Relaxed surfaces of Mn4Al11 (P-1)

Miller indices refer to the conventional cell with roughly a = 5.1 Å, b = 8.9 Å, c = 5.1 Å, alpha = 89.3°, beta = 100.5°, gamma = 105.1°. A slab's termination, or an adsorbate's site, needn't be the most stable one. Unless it was free, the lattice is the bulk crystal's, which may come from another functional.

A (010) slab (22 Al and 8 Mn atoms, net moment 4.6 μB), relaxed in r2SCAN:
30
Lattice="5.006 0 0 -0.8939 5.02 0 0 0 29.6195" pbc="T T F"
Mn 0.77 4.27 7.141
Al 3.192 5 7.216
Al 1.614 1.766 7.264
Al 4.142 2.606 7.919
Al 0.559 0.294 9.438
Al 1.893 3.447 9.427
Mn 2.995 0.991 9.473
Al 4.394 2.701 10.563
Al 4.11 0.106 11.642
Al 1.909 1.888 11.646
Mn 0.803 4.38 11.621
Al -0.296 2.763 13.258
Al 2.161 3.583 13.694
Al 0.597 0.334 13.779
Mn 3.046 1.101 13.987
Mn 1.102 2.032 15.632
Al 3.551 2.799 15.841
Al 1.093 4.57 15.926
Al 4.444 0.371 16.362
Al 2.24 1.245 17.974
Al 0.038 3.028 17.978
Mn 2.451 3.773 17.998
Al 4.76 0.433 19.056
Mn 1.154 2.143 20.147
Al 3.589 2.84 20.182
Al 1.361 4.706 20.192
Al 0.007 0.528 21.7
Al 2.534 1.368 22.355
Al 0.062 3.154 22.403
Mn 2.485 3.883 22.479

A (-111) slab (33 Al and 12 Mn atoms, net moment 5.2 μB), relaxed in r2SCAN with the first 17 atoms held:
45
Lattice="6.4892 0 0 1.7325 8.7656 0 0 0 25.7005" pbc="T T F"
Al 3.799 6.15 10.892
Al 5.581 1.683 11.057
Al 5.865 8.241 11.419
Mn 3.705 3.518 11.7
Al 1.365 4.277 11.655
Al 2.085 1.546 11.904
Mn 5.92 5.791 12.223
Al 1.588 6.845 12.511
Mn 3.745 7.899 12.798
Al 5.847 3.377 13.117
Mn 4.227 1.406 13.322
Al 6.567 0.647 13.366
Al 3.8 5.449 13.602
Al 2.351 3.241 13.964
Al 5.866 7.539 14.13
Al 6.971 5.19 14.643
Al 2.264 0.722 14.809
Al 6.961 6.984 7.293
Al 4.721 5.287 7.73
Al 1.054 0.53 7.93
Mn 7.162 4.48 7.96
Al 5.575 2.456 8.089
Mn 2.649 6.752 8.469
Al 4.869 7.829 8.632
Mn 5.371 0.044 9.047
Al 2.828 4.26 9.31
Al 3.403 1.605 9.423
Mn 1.102 2.413 9.659
Al 7.064 6.392 9.953
Al 5.632 4.179 10.201
Al 2.674 8.49 10.492
Al 2.556 7.281 15.063
Mn 6.843 2.529 15.31
Al 4.491 3.281 15.602
Al 5.141 0.637 15.703
Mn 2.574 4.837 15.974
Al 4.764 5.852 16.394
Mn 6.913 6.977 16.495
Mn 0.882 0.386 16.865
Al 2.32 2.448 17.019
Al 6.994 4.629 17.393
Al 4.879 8.398 17.354
Al 2.604 6.742 17.658
Al 6.014 2.317 17.831
Al 7.218 8.62 18.396

A (01-1) slab (33 Al and 12 Mn atoms, net moment 4.6 μB), relaxed in r2SCAN:
45
Lattice="5.099 0 0 1.9005 9.7694 0 0 0 25.838" pbc="T T F"
Al 3.111 7.756 7.211
Al 2.557 0.462 7.4
Al 5.255 2.683 7.367
Mn 4.176 5.256 7.427
Al 1.615 5.573 7.516
Al 2.719 3.139 7.702
Mn 5.586 7.907 7.718
Al 5.071 0.091 8.389
Mn 1.421 1.803 9.494
Al 5.509 4.171 9.561
Al 4.463 6.608 9.669
Al 1.926 7.269 9.686
Mn 2.894 4.613 9.835
Al 4.39 9.221 9.828
Al 3.894 2.098 10.076
Al 0.345 0.317 11.351
Al 1.731 2.997 11.726
Mn 3.242 7.597 11.763
Al 4.23 4.914 11.873
Mn 2.816 0.678 11.995
Al 1.68 5.593 11.996
Al 5.745 8.063 11.967
Al 4.221 2.437 12.919
Mn 5.627 4.196 13.843
Al 3.564 9.05 13.842
Al 4.598 6.58 13.871
Al 6.113 9.729 13.965
Al 1.613 1.877 14.112
Mn 2.002 7.045 14.075
Al 2.998 4.557 14.487
Al 4.548 2.776 15.762
Mn 0.45 0.26 16.003
Al 5.953 5.422 16.01
Al 3.319 7.374 16.152
Al 5.881 8.035 16.169
Al 2.933 0.703 16.277
Mn 1.923 3.071 16.344
Al 3.372 4.782 17.449
Al 0.625 1.735 18.136
Mn 4.757 6.736 18.12
Al 3.629 9.07 18.322
Al 5.886 4.412 18.438
Mn 6.167 9.387 18.411
Al 3.188 2.19 18.472
Al 2.133 6.887 18.627

A (10-1) slab (33 Al and 12 Mn atoms, net moment 3.2 μB), relaxed in r2SCAN:
45
Lattice="6.4892 0 0 -1.5845 8.66 0 0 0 25.9717" pbc="T T F"
Al 2.48 2.957 7.206
Al 4.381 1.16 7.839
Al 2.427 5.381 8.207
Al 0.478 7.344 8.231
Al 0.21 2.747 8.326
Mn 4.391 3.589 8.721
Mn 2.198 1.088 9.026
Al 6.443 0.115 9.051
Al 4.679 6.133 9.26
Mn 2.631 7.751 9.377
Mn 0.467 5.38 9.894
Al 2.193 3.446 10.075
Al 4.178 1.456 10.524
Al 5.697 3.517 10.897
Al 0.564 7.879 10.874
Al 2.662 5.847 11.162
Al 0.995 1.534 11.415
Al 3.806 8.115 11.763
Al -0.909 5.993 12.006
Mn 1.131 4.187 12.366
Al 3.499 3.503 12.56
Mn 5.387 1.835 12.791
Al 3.172 0.76 12.986
Mn -0.627 8.344 13.18
Al 1.261 6.676 13.412
Mn 3.629 5.993 13.605
Al 5.669 4.186 13.965
Al 0.954 2.064 14.209
Al 3.765 8.646 14.557
Al 2.098 4.333 14.809
Al 4.196 2.3 15.097
Al -0.937 6.662 15.075
Al 2.166 0.063 15.448
Al 2.567 6.733 15.897
Mn 4.293 4.8 16.078
Mn 2.129 2.428 16.595
Al 0.081 4.046 16.712
Mn 4.147 0.432 16.946
Al -0.099 1.404 16.92
Mn 0.369 6.591 17.251
Al 4.55 7.432 17.646
Al 4.282 2.835 17.741
Al 2.333 4.799 17.765
Al 1.963 0.36 18.132
Al 2.28 7.223 18.765

A (011) slab (33 Al and 12 Mn atoms, net moment 3.4 μB), relaxed in r2SCAN with the first 15 atoms held:
45
Lattice="5.099 0 0 -1.4432 9.8681 0 0 0 25.7131" pbc="T T F"
Al 3.151 5.106 11.433
Al 2.777 9.531 11.381
Al 4.45 2.469 11.712
Mn -0.931 7.457 11.729
Mn 0.51 4.747 12.018
Al 0.229 9.735 12.035
Al 1.527 7.099 12.314
Al 1.902 2.673 12.366
Mn 3.248 1.068 13.656
Al 3.152 8.599 13.801
Al -0.598 6.165 13.878
Al 1.9 4.847 13.994
Al 4.399 3.529 14.11
Al 0.649 1.095 14.187
Mn 0.553 8.626 14.332
Al 0.15 2.346 7.104
Al -1.087 7.482 7.244
Mn 1.427 0.013 7.409
Al 0.22 5.024 7.369
Al 2.702 2.267 7.699
Mn 1.394 7.336 7.694
Al 2.744 5.231 8.001
Al 2.477 9.657 7.966
Mn 4.117 3.603 9.338
Al 0.348 1.252 9.553
Al 0.293 8.668 9.668
Al 0.197 6.027 9.844
Al 2.785 7.357 9.756
Al 1.549 3.602 9.866
Mn 2.864 1.276 10.11
Al 2.232 2.591 15.741
Al 1.873 7.013 15.677
Al 2.115 9.823 15.946
Mn 3.286 4.941 15.977
Mn 4.689 2.297 16.293
Al -0.705 7.335 16.256
Al 0.641 4.67 16.455
Al 0.989 0.329 16.868
Mn 0.922 8.422 17.944
Al 3.6 3.711 18.215
Al 2.189 6.03 18.209
Al 3.436 1.014 18.308
Al 1.038 2.82 18.404
Mn -0.353 6.053 18.562
Al 3.457 8.455 18.564

A (1-20) slab (33 Al and 12 Mn atoms, net moment 3.3 μB), relaxed in r2SCAN:
45
Lattice="5.006 0 0 1.4779 11.4885 0 0 0 25.264" pbc="T T F"
Al 1.623 9.699 7.136
Al 4.215 8.517 7.422
Al 4.036 11.211 7.684
Al 1.157 2.277 7.934
Mn 3.578 1.992 8.435
Al 1.738 7.324 8.437
Al 4.726 4.293 8.633
Mn 2.243 4.777 8.603
Al 5.013 0.065 8.975
Mn 4.156 6.684 9.154
Mn 2.877 9.536 9.457
Al 5.305 9.006 9.951
Al 2.504 0.263 10.305
Al 2.199 2.912 10.44
Al 4.691 2.252 10.685
Al 0.978 6.065 10.739
Al 3.464 5.142 11.115
Al 3.097 7.815 11.317
Al 1.773 10.504 11.587
Mn 4.18 10.026 12.143
Mn 1.326 1.45 12.427
Al 0.901 3.97 12.504
Al 5.59 8.107 12.632
Al 3.796 0.756 12.76
Mn 3.37 3.276 12.837
Mn 1.994 6.188 13.121
Al 4.401 5.71 13.677
Al 3.077 8.4 13.947
Al 2.71 11.073 14.149
Al 5.196 10.15 14.525
Al 5.011 2.474 14.579
Al 2.497 1.814 14.824
Al 2.192 4.464 14.959
Al 5.875 7.209 15.313
Mn 3.297 6.679 15.807
Mn 2.018 9.531 16.11
Al 4.689 4.661 16.289
Al 4.976 0.434 16.63
Mn 3.93 11.437 16.66
Mn 1.119 2.735 16.829
Al 4.436 8.89 16.827
Al 3.539 2.449 17.33
Al 2.138 5.003 17.58
Al 1.959 7.698 17.842
Al 4.55 6.516 18.128

A (02-1) slab (44 Al and 16 Mn atoms, net moment 5.2 μB), relaxed in r2SCAN:
60
Lattice="5.099 0 0 1.0228 12.936 0 0 0 26.7686" pbc="T T F"
Al 4.38 6.605 7.245
Al 1.804 6.684 7.17
Al 2.577 0.075 7.324
Al 0.431 4.272 7.901
Al 2.255 10.561 7.876
Al 0.035 0.023 8.194
Mn 2.927 4.562 8.184
Mn 4.723 10.92 8.284
Al 5.745 8.626 8.74
Mn 1.515 2.006 8.767
Mn 3.204 8.242 8.92
Al 3.994 2.356 9.078
Al 4.308 5.74 9.882
Al 1.751 6.403 9.897
Al 3.549 12.782 9.899
Al 1.05 10.96 10.329
Al 1.713 3.858 10.468
Al 3.591 10.262 10.525
Al 0.36 1.216 11.017
Al 4.617 7.952 11.232
Mn 1.998 8.474 11.343
Mn 2.824 1.759 11.481
Al 4.238 3.731 11.678
Mn 0.538 5.703 12.041
Mn 2.373 11.927 12.198
Al 4.886 12.451 12.266
Al 3.008 6.223 12.495
Al 1.645 3.581 13.074
Al 5.885 10.108 13.055
Al 3.336 9.378 13.196
Al 4.229 1.776 13.573
Al 1.68 1.046 13.713
Al 0.821 7.573 13.695
Al 4.557 4.931 14.273
Al 3.702 11.639 14.502
Mn 1.116 12.163 14.57
Mn 1.928 5.451 14.728
Al 3.327 7.422 15.09
Mn 4.741 9.394 15.288
Mn 0.468 2.68 15.425
Al 2.948 3.202 15.537
Al 2.106 9.938 15.752
Al 3.974 0.891 16.243
Al 0.753 7.296 16.301
Al 1.416 0.194 16.439
Al 0.715 4.751 16.872
Al 3.257 5.414 16.887
Al 5.039 11.308 16.869
Al 3.571 8.798 17.69
Mn 4.361 2.911 17.849
Al 1.82 2.528 18.028
Mn 0.951 9.148 18.001
Mn 2.843 0.234 18.485
Mn 4.638 6.592 18.585
Al 2.431 11.13 18.575
Al 0.211 0.593 18.892
Al 2.035 6.882 18.868
Al 4.988 11.079 19.445
Al 3.185 4.548 19.524
Al 0.662 4.47 19.598

A (110) slab (66 Al and 24 Mn atoms, net moment 4.5 μB), relaxed in r2SCAN with the first 36 atoms held:
90
Lattice="5.006 0 0 -2.4079 22.4255 0 0 0 25.8534" pbc="T T F"
Al 0.7 7.913 10.942
Al -0.504 19.125 10.942
Al 3.218 6.556 11.026
Al 2.014 17.769 11.026
Al 0.731 5.2 11.11
Al -0.473 16.413 11.11
Al 4.406 2.574 11.32
Al 3.202 13.786 11.32
Mn 1.846 2.91 12.04
Mn 0.642 14.123 12.04
Al 0.787 0.426 12.126
Al -0.417 11.639 12.126
Al 3.539 9.065 12.29
Al 2.336 20.278 12.29
Al 3.508 4.544 12.827
Al 2.304 15.757 12.827
Mn 0.944 9.579 12.859
Mn -0.26 20.792 12.859
Al 3.239 0.634 13.026
Mn -0.407 6.812 12.995
Al 2.035 11.847 13.026
Mn -1.611 18.024 12.995
Al 2.003 7.326 13.564
Al 0.799 18.539 13.564
Al 0.954 4.752 13.727
Al -0.25 15.965 13.727
Mn -0.105 2.268 13.814
Mn -1.309 13.481 13.814
Al 2.341 2.605 14.533
Al 1.137 13.817 14.533
Al -0.194 11.191 14.744
Al -1.398 22.404 14.744
Al 2.324 9.835 14.828
Al 1.12 21.047 14.828
Al -0.163 8.478 14.912
Al -1.367 19.691 14.912
Al 3.068 14.569 7.057
Al 0.668 15.805 7.179
Al -0.857 10.608 7.352
Al 0.612 13.108 7.387
Al -2.226 21.525 7.418
Al 0.55 8.437 8.184
Mn 1.611 10.793 8.201
Al -0.677 19.495 8.161
Mn 0.323 21.871 8.208
Al 3.093 17.11 8.438
Al 4.345 6.055 8.531
Al 4.423 1.243 8.847
Al 3.008 8.487 8.852
Al 3.229 12.543 8.919
Mn 1.792 6.214 8.982
Al 1.758 19.594 8.981
Mn 0.482 3.665 9.076
Mn 0.552 17.392 9.064
Mn -0.646 14.824 9.187
Al 1.867 1.473 9.785
Al 2.935 4.037 9.756
Al 1.764 15.227 9.754
Mn -0.448 10.216 9.993
Al 0.696 12.647 9.98
Mn -1.642 21.385 9.999
Al 2.039 10.398 10.672
Al 0.839 21.691 10.694
Al 3.5 5.913 15.16
Al 2.3 17.206 15.181
Mn 0.974 6.219 15.855
Al -1.363 14.957 15.874
Mn -0.219 17.388 15.86
Al 3.811 1.141 16.098
Al -0.126 3.705 16.068
Al 2.575 12.377 16.099
Mn -0.022 12.78 16.667
Mn 1.258 1.514 16.777
Mn 3.787 10.211 16.79
Al 2.581 8.01 16.872
Al 1.109 15.061 16.935
Mn 2.546 21.39 16.872
Al 2.323 3.936 17.006
Al 1.33 19.117 17.001
Al -0.007 21.549 17.323
Al 1.246 10.494 17.415
Mn 4.016 5.733 17.646
Al 0.009 8.109 17.692
Mn 2.727 16.811 17.652
Al -1.218 19.166 17.669
Al 1.558 6.079 18.436
Al -1.279 14.496 18.467
Al 0.19 16.996 18.501
Al 3.67 11.799 18.674
Al 1.27 13.034 18.796

A (031) slab (55 Al and 20 Mn atoms, net moment 5.7 μB), relaxed in r2SCAN:
75
Lattice="5.099 0 0 0.312 17.136 0 0 0 25.5545" pbc="T T F"
Al 0.142 3.439 7.221
Mn 0.73 11.736 7.153
Al 0.591 16.16 7.164
Al 1.42 7.232 7.301
Al 3.901 8.517 7.499
Al 3.282 11.234 7.515
Al 4.412 13.816 7.53
Mn 3.144 15.963 7.701
Al 2.711 3.318 7.775
Mn 4.113 1.226 8.137
Al 3.946 5.735 8.148
Al 1.225 9.633 8.438
Al 1.902 13.782 8.35
Al 1.54 0.992 8.478
Mn 1.33 5.196 8.644
Al 4.837 11.978 9.531
Mn 5.114 7.566 9.587
Al 4.728 16.245 9.642
Al 0.228 3.092 9.818
Al 2.464 7.062 9.961
Mn 2.245 11.675 10.008
Al 3.657 9.608 10.084
Al 2.162 16.116 10.263
Al 2.816 4.278 10.35
Mn 3.505 14.061 10.488
Al 3.109 1.51 10.675
Mn 0.487 0.937 11.032
Al 0.277 5.478 10.984
Al 1.092 9.494 11.047
Al 0.934 13.804 10.995
Al 4.02 7.702 11.99
Al 3.841 11.931 11.975
Mn 4.205 3.372 12.149
Al 4.734 15.96 12.208
Al 1.57 2.806 12.48
Mn 1.435 7.397 12.523
Al 1.281 11.787 12.702
Al 1.9 0.013 12.777
Al 2.832 5.374 12.853
Mn 2.678 9.764 13.032
Al 2.543 14.356 13.075
Al 4.478 1.202 13.347
Mn 5.007 13.79 13.405
Al 0.272 5.231 13.579
Al 5.192 9.459 13.565
Al 3.021 7.667 14.508
Mn 3.626 16.224 14.523
Al 3.179 3.358 14.559
Al 3.836 11.683 14.57
Al 1.004 15.652 14.879
Mn 0.608 3.101 15.066
Al 1.297 12.883 15.204
Al 1.951 1.046 15.292
Mn 1.868 5.486 15.547
Al 0.456 7.553 15.471
Al 1.649 10.099 15.593
Al 3.885 14.07 15.737
Al 4.484 0.916 15.913
Al 4.375 5.184 16.023
Mn 4.098 9.596 15.968
Mn 2.783 11.966 16.91
Al 2.888 7.529 17.117
Al 2.573 16.169 17.077
Al 2.211 3.379 17.204
Al 5.266 11.427 17.407
Mn 5.099 15.935 17.417
Al 1.402 13.843 17.78
Mn 0.969 1.198 17.854
Al 4.8 3.346 18.024
Al 0.831 5.928 18.039
Al 0.212 8.645 18.056
Al 2.693 9.93 18.254
Al 3.971 13.723 18.334
Al 3.522 1.001 18.391
Mn 3.383 5.425 18.401
